Relaxed structures: P21/c SrNb2O6(011) on I4/mcm SrS2(100)

1 cell of SrNb2O6(011) on 2 of SrS2(100), with [100] along [001]; the film is strained by −0.5% and −1.2% in the plane and +0.9% along its normal. The learned potential PET-MAD placed the film on the substrate, for up to three pairs of terminations. DFT then relaxed up to 6 Å on each side of the interface, with the rest of the substrate held and the rest of the film rigid, and the same atoms of each slab alone.

The interface (32 Nb, 96 O, 48 S and 40 Sr atoms), relaxed in r2SCAN+rVV10:
216
Lattice="0 7.6353 0 -12.2057 0 0 0 0 51.2" pbc="T T F"
S -11.313 0 6.572
S -5.211 0 6.572
S -6.989 3.818 6.573
S -0.886 3.818 6.573
Sr -9.152 1.91 7.468
Sr -3.05 1.91 7.468
Sr -9.149 5.727 7.467
Sr -3.046 5.727 7.467
S -6.763 0 8.003
S -0.66 0 8.003
S -11.539 3.82 8.007
S -5.436 3.82 8.007
S -9.854 0.002 9.689
S -3.752 0.002 9.689
S -8.451 3.818 9.69
S -2.348 3.818 9.69
Sr -12.202 1.909 10.386
Sr -6.099 1.909 10.386
Sr -6.103 5.726 10.387
Sr 0 5.726 10.387
S -8.374 0.003 11.192
S -2.271 0.003 11.192
S -9.931 3.819 11.192
S -3.828 3.819 11.192
S -11.462 0 12.723
S -5.359 0 12.723
S -6.846 3.818 12.723
S -0.743 3.818 12.723
Sr -9.154 1.909 13.466
Sr -3.051 1.909 13.466
Sr -9.154 5.727 13.466
Sr -3.051 5.727 13.466
S -6.846 0 14.21
S -0.743 0 14.21
S -11.462 3.818 14.21
S -5.359 3.818 14.21
S -9.898 0 15.774
S -3.795 0 15.774
S -8.411 3.818 15.774
S -2.308 3.818 15.774
Sr -6.103 1.909 16.518
Sr 0 1.909 16.518
Sr -6.103 5.727 16.518
Sr 0 5.727 16.518
S -8.411 0 17.261
S -2.308 0 17.261
S -9.898 3.818 17.261
S -3.795 3.818 17.261
S -11.5 0.007 18.845
S -6.912 3.819 18.771
S -0.703 3.8 18.806
S -5.32 7.618 18.755
Sr -9.256 1.897 19.591
Sr -2.936 1.914 19.574
Sr -9.293 5.718 19.638
Sr -2.912 5.724 19.576
S -5.346 3.845 20.178
S -6.878 7.558 20.172
S -11.572 3.826 20.445
S -0.644 0.01 20.477
S -3.876 7.596 21.754
S -8.342 3.79 21.922
S -2.347 3.914 22.069
S -9.832 7.632 22.113
Sr -6.046 1.847 22.186
Sr -6.059 5.69 22.386
Sr -12.198 1.947 22.75
S -2.426 0.095 23.242
S -9.967 3.893 23.239
S -4.047 3.695 23.33
S -8.095 7.563 23.341
Sr -0.167 5.823 23.672
O -0.347 0.592 24.997
O -0.445 3.639 25.032
Sr -8.63 2.144 25.14
Sr -2.543 2.135 25.372
O -5.236 2.095 25.763
O -10.011 0.493 26.205
O -5.622 5.952 26.154
O -10.049 3.739 26.254
O -11.879 5.927 26.36
O -3.459 0.075 26.476
Nb -5.486 4.006 26.504
O -3.439 4.177 26.49
Nb -11.805 0.248 26.642
Nb -5.504 0.263 26.553
O -7.338 0.555 26.642
O -7.325 3.709 26.564
Nb -11.841 3.971 26.662
O -12.11 2.106 27.316
O -8.62 5.91 27.447
Nb -8.894 0.045 27.951
Nb -8.915 4.017 28.002
O -2.864 2.119 28.118
O -1.102 7.471 28.132
O -8.95 2.12 28.25
O -1.1 4.388 28.16
Nb -2.898 0.139 28.298
O -5.223 3.845 28.307
Nb -2.901 4.073 28.313
O -5.21 0.401 28.351
O -10.659 7.563 28.611
O -10.652 4.291 28.658
O -3.43 5.936 28.737
O -7.885 4.383 29.574
O -7.914 7.481 29.579
Sr -5.861 5.936 29.655
Sr -11.221 2.105 29.832
Sr -12.051 5.934 29.907
O -3.204 0.562 30.283
Sr -5.295 2.125 30.277
O -3.228 3.684 30.298
O -7.678 2.127 31.051
O -0.413 0.477 31.199
O -0.419 3.758 31.208
Nb -8.114 0.367 31.532
O -5.991 4.296 31.474
O -2.046 5.942 31.512
O -5.992 7.574 31.469
O -9.97 3.649 31.638
Nb -8.142 4.099 31.556
O -9.969 0.626 31.672
Nb -2.194 4.088 31.841
O -8.308 5.946 31.833
Nb -2.194 0.351 31.865
O -11.304 5.937 32.365
O -2.32 2.124 32.493
Nb -11.437 0.073 32.993
O -5.325 2.114 33.017
Nb -11.443 3.972 33.017
O -3.659 4.41 33.221
O -3.66 7.435 33.187
Nb -5.518 0.058 33.322
O -11.586 2.119 33.343
Nb -5.49 3.96 33.297
O -7.635 0.48 33.387
O -7.636 3.764 33.381
O -1.005 4.302 33.657
O -1.009 7.582 33.659
O -5.948 5.933 33.804
O -10.437 4.403 34.561
Sr -8.359 5.945 34.575
O -10.452 7.456 34.579
Sr -1.501 2.124 34.941
Sr -2.426 5.953 34.945
O -5.677 0.619 35.303
Sr -7.772 2.129 35.304
O -5.693 3.671 35.321
O -10.18 2.141 36.077
O -2.915 0.491 36.224
O -2.92 3.772 36.233
O -8.493 4.31 36.499
O -4.548 5.956 36.538
O -8.494 7.588 36.495
Nb -10.615 0.381 36.557
Nb -10.643 4.113 36.581
O -0.265 0.64 36.698
O -0.265 3.663 36.664
Nb -4.696 0.364 36.891
Nb -4.695 4.102 36.867
O -10.81 5.96 36.859
O -1.6 5.95 37.391
O -4.822 2.138 37.519
Nb -1.733 0.087 38.018
O -7.827 2.128 38.043
Nb -1.739 3.986 38.043
O -6.16 4.424 38.247
O -6.162 7.449 38.212
Nb -8.02 0.071 38.347
Nb -7.991 3.974 38.323
O -10.136 0.494 38.412
O -1.882 2.132 38.368
O -10.138 3.778 38.407
O -3.506 4.316 38.683
O -3.511 7.595 38.685
O -8.45 5.947 38.83
O -0.685 4.393 39.578
Sr -10.827 5.948 39.579
O -0.682 7.521 39.582
Sr -4.123 2.145 40.008
Sr -4.904 5.958 40.023
Sr -10.257 2.132 40.24
O -8.252 0.565 40.313
O -8.264 3.732 40.32
O -5.588 0.463 41.168
O -0.455 2.144 41.161
O -5.593 3.827 41.175
Nb -1.029 0.297 41.54
Nb -1.028 4.006 41.537
O -10.873 4.268 41.541
O -10.873 7.622 41.541
O -2.824 0.538 41.591
O -2.822 3.757 41.592
O -1.04 5.963 41.763
Nb -7.259 0.32 41.929
Nb -7.263 3.974 41.937
O -7.338 5.968 41.868
O -7.596 2.148 42.431
O -4.141 5.965 42.461
O -4.295 2.147 43.066
Nb -4.29 0.211 43.175
Nb -4.293 4.077 43.177
Nb -10.662 0.164 43.333
Nb -10.661 4.072 43.333
O -0.498 0.389 43.389
O -0.495 3.911 43.393
O -8.826 4.356 43.503
O -8.819 7.583 43.492
O -10.569 2.137 43.607
O -6.097 0.028 43.719
O -6.101 4.267 43.722
O -11.017 5.967 44.127
Sr -1.499 5.963 44.364
O -3.309 4.383 44.62
Sr -7.447 5.968 44.617
O -3.304 7.546 44.618

The strained slab of P21/c SrNb2O6(011) alone (32 Nb, 96 O and 16 Sr atoms), relaxed in r2SCAN+rVV10:
144
Lattice="0 7.6353 0 -12.2057 0 0 0 0 33.6" pbc="T T F"
O -0.637 0.507 7.133
Sr -8.699 2.094 7.123
O -0.636 3.688 7.133
Sr -2.445 2.097 7.357
O -5.136 2.097 7.597
O -10.04 0.398 8.027
O -10.038 3.795 8.025
O -5.576 5.923 8.081
O -3.443 0.035 8.333
O -7.319 0.492 8.289
O -7.314 3.696 8.279
O -3.445 4.157 8.331
Nb -5.478 0.25 8.388
Nb -5.478 3.985 8.389
Nb -11.854 0.215 8.579
Nb -11.852 3.982 8.577
O -11.84 5.915 8.686
O -12.008 2.098 9.289
O -8.531 5.91 9.296
Nb -8.885 0.092 9.799
Nb -8.882 4.077 9.8
O -8.813 2.095 9.883
O -2.915 2.099 9.961
O -1.127 4.301 10.146
O -1.126 7.53 10.145
Nb -2.924 0.122 10.189
O -5.261 0.415 10.185
O -5.262 3.808 10.184
Nb -2.923 4.053 10.191
O -10.558 4.229 10.559
O -3.476 5.917 10.588
O -10.563 7.6 10.563
O -7.887 4.332 11.419
O -7.901 7.495 11.426
Sr -5.894 5.928 11.5
Sr -11.242 2.102 11.721
Sr -12.019 5.915 11.732
Sr -5.322 2.111 12.144
O -3.25 0.549 12.153
O -3.253 3.662 12.16
O -7.692 2.114 12.909
O -0.427 0.464 13.056
O -0.433 3.745 13.065
O -6.005 4.283 13.331
O -6.006 7.561 13.327
Nb -8.128 0.353 13.389
Nb -8.156 4.085 13.413
O -2.06 5.928 13.37
O -9.983 0.612 13.53
O -9.983 3.635 13.495
Nb -2.208 0.337 13.722
Nb -2.208 4.074 13.699
O -8.322 5.933 13.69
O -11.318 5.923 14.223
O -2.334 2.11 14.351
Nb -11.451 0.059 14.85
O -5.339 2.1 14.875
Nb -11.457 3.958 14.875
O -3.674 7.421 15.044
O -3.673 4.396 15.079
Nb -5.532 0.044 15.179
O -7.649 0.467 15.244
O -11.6 2.105 15.2
O -7.65 3.75 15.239
Nb -5.504 3.946 15.154
O -1.019 4.289 15.514
O -1.023 7.568 15.516
O -5.962 5.919 15.662
O -10.451 4.389 16.418
Sr -8.373 5.932 16.432
O -10.466 7.443 16.436
Sr -1.515 2.111 16.798
Sr -2.44 5.939 16.802
O -5.691 0.605 17.16
Sr -7.786 2.115 17.161
O -5.707 3.658 17.179
O -10.194 2.128 17.934
O -2.929 0.478 18.082
O -2.934 3.758 18.091
Nb -10.629 0.367 18.415
Nb -10.657 4.099 18.439
O -8.507 4.297 18.357
O -4.562 5.942 18.395
O -8.508 7.574 18.352
O -0.279 3.649 18.521
O -0.279 0.626 18.555
Nb -4.71 0.351 18.748
Nb -4.709 4.088 18.724
O -10.824 5.947 18.716
O -1.614 5.937 19.248
O -4.836 2.124 19.376
Nb -1.747 0.073 19.876
O -7.841 2.114 19.9
Nb -1.753 3.972 19.9
O -6.174 4.41 20.105
O -6.176 7.435 20.069
Nb -8.034 0.058 20.205
O -1.896 2.119 20.226
Nb -8.005 3.96 20.18
O -10.15 0.481 20.27
O -10.152 3.764 20.264
O -3.52 4.303 20.54
O -3.525 7.582 20.542
O -8.464 5.933 20.687
O -0.699 4.379 21.435
Sr -10.841 5.934 21.436
O -0.696 7.507 21.439
Sr -4.137 2.132 21.865
Sr -4.918 5.944 21.88
Sr -10.271 2.119 22.097
O -8.266 0.551 22.17
O -8.278 3.718 22.177
O -5.602 0.45 23.025
O -0.469 2.131 23.018
O -5.607 3.813 23.033
Nb -1.043 0.284 23.397
O -2.838 0.524 23.449
O -2.837 3.743 23.449
Nb -1.042 3.992 23.394
O -10.886 4.254 23.398
O -10.887 7.609 23.398
O -1.054 5.95 23.621
O -7.352 5.955 23.725
Nb -7.273 0.307 23.786
Nb -7.277 3.96 23.794
O -7.609 2.135 24.288
O -4.155 5.951 24.318
O -4.309 2.134 24.923
Nb -4.304 0.197 25.032
Nb -4.307 4.063 25.034
Nb -10.676 0.15 25.191
O -0.512 0.375 25.246
Nb -10.675 4.059 25.19
O -0.509 3.897 25.25
O -8.834 7.57 25.35
O -8.84 4.342 25.36
O -10.583 2.124 25.465
O -6.111 0.015 25.577
O -6.115 4.253 25.58
O -11.031 5.953 25.985
Sr -1.513 5.95 26.221
O -3.323 4.369 26.477
Sr -7.461 5.954 26.474
O -3.318 7.532 26.475

The interface (32 Nb, 96 O, 48 S and 40 Sr atoms), relaxed in r2SCAN+rVV10:
216
Lattice="0 7.6353 0 -12.2057 0 0 0 0 51.2" pbc="T T F"
S -11.313 0 6.571
S -5.211 0 6.571
S -6.989 3.818 6.571
S -0.886 3.818 6.571
Sr -9.152 1.91 7.467
Sr -3.05 1.91 7.467
Sr -9.149 5.727 7.466
Sr -3.046 5.727 7.466
S -6.763 0 8.002
S -0.66 0 8.002
S -11.539 3.82 8.006
S -5.436 3.82 8.006
S -9.854 0.002 9.687
S -3.752 0.002 9.687
S -8.451 3.818 9.688
S -2.348 3.818 9.688
Sr -12.202 1.909 10.385
Sr -6.099 1.909 10.385
Sr -6.103 5.726 10.386
Sr 0 5.726 10.386
S -8.374 0.003 11.191
S -2.271 0.003 11.191
S -9.931 3.819 11.191
S -3.828 3.819 11.191
S -11.462 0 12.721
S -5.359 0 12.721
S -6.846 3.818 12.721
S -0.743 3.818 12.721
Sr -9.154 1.909 13.465
Sr -3.051 1.909 13.465
Sr -9.154 5.727 13.465
Sr -3.051 5.727 13.465
S -6.846 0 14.208
S -0.743 0 14.208
S -11.462 3.818 14.208
S -5.359 3.818 14.208
S -9.898 0 15.773
S -3.795 0 15.773
S -8.411 3.818 15.773
S -2.308 3.818 15.773
Sr -6.103 1.909 16.516
Sr 0 1.909 16.516
Sr -6.103 5.727 16.516
Sr 0 5.727 16.516
S -8.411 0 17.26
S -2.308 0 17.26
S -9.898 3.818 17.26
S -3.795 3.818 17.26
S -6.788 3.843 18.823
S -0.815 3.807 18.781
S -11.436 7.633 18.751
S -5.389 7.626 18.847
Sr -9.041 5.723 19.546
Sr -9.01 1.917 19.565
Sr -3.194 1.905 19.636
Sr -3.151 5.717 19.603
S -11.449 3.823 20.182
S -0.783 7.615 20.177
S -6.754 0.013 20.464
S -5.483 3.836 20.495
S -10.02 7.592 21.689
S -2.263 3.722 21.957
S -8.46 3.85 22.026
S -3.636 0.067 22.115
Sr -12.096 1.877 22.27
Sr -0.007 5.691 22.343
Sr -6.005 5.884 22.832
S -8.57 7.613 23.174
S -3.892 3.842 23.269
S -10.111 3.872 23.372
S -1.94 7.572 23.389
Sr -6.595 2.104 23.683
O -6.63 4.321 25.021
O -6.528 7.348 24.996
Sr -2.668 2.072 25.194
Sr -8.745 5.757 25.373
O -11.424 5.83 25.771
O -11.888 1.992 25.997
O -3.95 0.049 26.184
O -3.992 4.054 26.243
O -5.885 2.032 26.315
O -9.66 0.252 26.448
Nb -11.716 0.054 26.51
O -9.66 3.714 26.493
Nb -11.714 3.967 26.485
Nb -5.763 0.081 26.621
Nb -5.8 3.991 26.648
O -1.348 4.106 26.57
O -1.334 7.498 26.665
O -6.001 5.846 27.291
O -2.633 2.02 27.57
Nb -2.895 0.11 28.004
Nb -2.912 3.903 28.019
O -7.299 0.465 28.094
O -7.292 3.573 28.126
O -9.062 5.82 28.082
Nb -9.098 0.144 28.268
Nb -9.102 3.839 28.299
O -11.436 4.11 28.29
O -2.96 5.83 28.337
O -11.396 7.566 28.314
O -4.658 0.351 28.631
O -9.619 2.005 28.74
O -4.657 3.673 28.67
O -1.874 0.453 29.583
O -1.886 3.575 29.597
Sr -12.066 2.023 29.655
Sr -6.057 2.008 29.903
Sr -5.246 5.842 29.854
O -9.416 4.277 30.283
Sr -11.495 5.846 30.272
O -9.391 7.393 30.278
O -1.678 5.847 31.055
O -6.619 4.197 31.203
O -6.624 7.478 31.212
O -12.196 0.381 31.477
O -8.252 2.027 31.516
O -12.197 3.659 31.473
Nb -2.113 4.087 31.535
Nb -2.141 0.184 31.559
O -3.969 7.369 31.642
O -3.968 4.346 31.676
Nb -8.399 0.172 31.845
O -2.308 2.031 31.837
Nb -8.399 4.071 31.869
O -5.303 2.021 32.369
O -8.526 5.844 32.497
Nb -5.443 0.057 33.021
Nb -5.436 3.793 32.996
O -11.53 5.834 33.021
O -9.864 0.494 33.225
O -9.866 3.52 33.19
Nb -11.695 0.044 33.301
Nb -11.723 3.778 33.325
O -5.585 5.839 33.346
O -1.634 4.2 33.39
O -1.636 7.484 33.385
O -7.21 0.387 33.661
O -7.215 3.666 33.663
O -12.154 2.018 33.808
O -4.436 0.488 34.565
Sr -2.358 2.03 34.579
O -4.452 3.541 34.583
Sr -8.631 2.037 34.948
Sr -7.706 5.844 34.944
O -11.882 4.339 35.306
Sr -1.772 5.849 35.307
O -11.899 7.391 35.325
O -4.179 5.861 36.08
O -9.12 4.211 36.228
O -9.126 7.492 36.237
O -2.492 0.395 36.503
O -10.753 2.041 36.541
O -2.493 3.673 36.498
Nb -4.643 0.197 36.585
Nb -4.615 4.101 36.561
O -6.47 4.36 36.702
O -6.471 7.383 36.667
Nb -10.901 0.186 36.871
O -4.809 2.045 36.862
Nb -10.901 4.084 36.894
O -7.805 2.035 37.395
O -11.027 5.858 37.522
Nb -7.944 0.07 38.047
Nb -7.938 3.807 38.022
O -1.826 5.848 38.047
O -0.162 3.534 38.216
Nb -1.991 0.058 38.326
O -0.16 0.508 38.251
Nb -2.019 3.792 38.351
O -4.136 4.214 38.416
O -8.087 5.852 38.372
O -4.138 7.498 38.411
O -9.712 0.401 38.686
O -9.716 3.68 38.688
O -2.45 2.031 38.834
O -6.912 0.475 39.595
Sr -4.85 2.035 39.575
O -6.914 3.601 39.601
Sr -11.142 2.042 39.992
Sr -10.313 5.864 39.979
Sr -4.254 5.855 40.241
O -2.228 4.318 40.309
O -2.241 7.413 40.322
O -11.727 4.193 41.177
O -6.64 5.863 41.164
O -11.732 7.534 41.184
O -4.886 0.363 41.532
O -4.885 3.716 41.53
Nb -7.217 0.085 41.581
O -1.226 2.05 41.59
Nb -7.213 4.037 41.583
O -9.012 4.361 41.678
O -9.013 7.368 41.676
O -7.292 2.044 41.791
Nb -1.222 0.142 41.905
Nb -1.219 3.974 41.898
O -10.328 2.047 42.411
O -1.467 5.864 42.449
Nb -10.465 0.204 43.157
Nb -10.463 3.887 43.158
Nb -4.585 0.189 43.323
O -2.757 3.702 43.347
Nb -4.58 3.884 43.321
O -10.66 5.864 43.347
O -2.762 0.387 43.354
O -6.668 4.116 43.401
O -6.669 7.609 43.401
O -0.081 0.342 43.703
O -0.079 3.75 43.699
O -4.503 5.858 43.654
O -4.97 2.044 44.077
Sr -7.623 2.046 44.394
O -9.48 0.504 44.601
O -9.475 3.59 44.601
Sr -0.618 5.862 44.619

The strained slab of P21/c SrNb2O6(011) alone (32 Nb, 96 O and 16 Sr atoms), relaxed in r2SCAN+rVV10:
144
Lattice="0 7.6353 0 -12.2057 0 0 0 0 33.6" pbc="T T F"
O -6.776 4.221 7.137
O -6.774 7.444 7.138
Sr -2.417 2.015 7.154
Sr -8.58 5.834 7.36
O -11.314 5.836 7.601
O -11.82 2.018 7.793
O -3.941 0.21 8.013
O -3.944 3.815 8.016
O -1.31 4.094 8.244
O -1.307 7.567 8.245
Nb -11.664 0.064 8.317
O -9.624 0.291 8.306
O -9.627 3.741 8.305
Nb -11.668 3.987 8.317
Nb -5.77 0.096 8.573
Nb -5.774 3.935 8.573
O -5.903 2.014 8.789
O -5.828 5.832 9.224
O -2.397 2.012 9.442
Nb -2.834 0.109 9.81
Nb -2.842 3.907 9.816
O -9.162 5.834 9.921
O -2.722 5.827 9.973
O -7.306 0.31 10.144
O -7.307 3.719 10.139
O -11.468 4.112 10.122
O -11.465 7.571 10.122
Nb -9.114 0.155 10.168
Nb -9.116 3.864 10.164
O -4.517 0.289 10.557
O -9.642 2.017 10.571
O -4.524 3.739 10.564
O -1.856 0.412 11.431
O -1.873 3.605 11.44
Sr -12.104 2.025 11.495
Sr -6.01 2.014 11.701
Sr -5.264 5.838 11.735
O -9.448 4.285 12.135
Sr -11.534 5.845 12.114
O -9.452 7.397 12.142
O -1.691 5.847 12.903
O -6.632 4.197 13.05
O -6.637 7.478 13.059
O -0.004 0.381 13.325
O -0.005 3.659 13.321
Nb -2.155 0.183 13.407
O -8.265 2.027 13.364
Nb -2.127 4.087 13.383
O -3.982 4.346 13.524
O -3.983 7.369 13.49
Nb -8.413 0.172 13.693
O -2.321 2.031 13.685
Nb -8.413 4.07 13.716
O -5.317 2.021 14.217
O -8.539 5.844 14.345
Nb -5.45 3.793 14.844
Nb -5.456 0.056 14.869
O -11.544 5.834 14.869
O -9.879 3.52 15.038
Nb -11.709 0.044 15.149
O -9.878 0.494 15.073
Nb -11.737 3.778 15.173
O -1.648 4.2 15.238
O -5.599 5.838 15.194
O -1.649 7.484 15.233
O -7.223 0.387 15.509
O -7.228 3.666 15.51
O -12.167 2.017 15.656
O -4.45 0.487 16.413
Sr -2.372 2.03 16.426
O -4.465 3.541 16.43
Sr -8.645 2.037 16.796
Sr -7.72 5.844 16.792
O -11.896 4.338 17.154
Sr -1.785 5.849 17.155
O -11.912 7.391 17.173
O -4.193 5.861 17.928
O -9.134 4.211 18.076
O -9.139 7.492 18.085
O -2.507 3.672 18.346
Nb -4.657 0.197 18.433
O -2.506 0.395 18.351
O -10.767 2.04 18.389
Nb -4.628 4.101 18.409
O -6.484 4.36 18.549
O -6.484 7.383 18.515
Nb -10.914 0.186 18.718
O -4.823 2.045 18.71
Nb -10.915 4.084 18.742
O -7.819 2.035 19.243
O -11.041 5.857 19.37
Nb -7.958 0.07 19.895
Nb -7.952 3.807 19.87
O -1.84 5.847 19.894
O -0.174 0.508 20.099
O -0.175 3.533 20.064
Nb -2.005 0.058 20.174
Nb -2.033 3.791 20.199
O -8.101 5.852 20.22
O -4.149 4.214 20.264
O -4.151 7.497 20.258
O -9.725 0.401 20.534
O -9.73 3.68 20.536
O -2.463 2.031 20.681
O -6.925 0.475 21.443
Sr -4.863 2.035 21.422
O -6.928 3.601 21.449
Sr -11.155 2.042 21.84
Sr -10.326 5.864 21.827
Sr -4.268 5.855 22.089
O -2.241 4.318 22.157
O -2.254 7.413 22.169
O -11.74 4.192 23.024
O -6.654 5.863 23.012
O -11.746 7.534 23.032
Nb -7.231 0.085 23.428
O -4.899 0.363 23.379
O -1.239 2.049 23.437
O -4.899 3.716 23.378
Nb -7.226 4.037 23.431
O -9.026 4.361 23.526
O -9.026 7.368 23.523
O -7.306 2.044 23.639
Nb -1.233 3.973 23.745
Nb -1.236 0.142 23.753
O -10.342 2.046 24.259
O -1.481 5.864 24.296
Nb -10.479 0.204 25.004
Nb -10.477 3.887 25.006
Nb -4.599 0.189 25.171
O -2.775 0.387 25.202
O -2.771 3.702 25.195
Nb -4.594 3.884 25.169
O -6.681 4.116 25.249
O -10.673 5.864 25.195
O -6.682 7.609 25.249
O -0.092 3.75 25.547
O -4.517 5.858 25.502
O -0.095 0.341 25.551
O -4.983 2.044 25.924
Sr -7.637 2.045 26.242
O -9.494 0.504 26.448
O -9.489 3.59 26.449
Sr -0.631 5.862 26.466
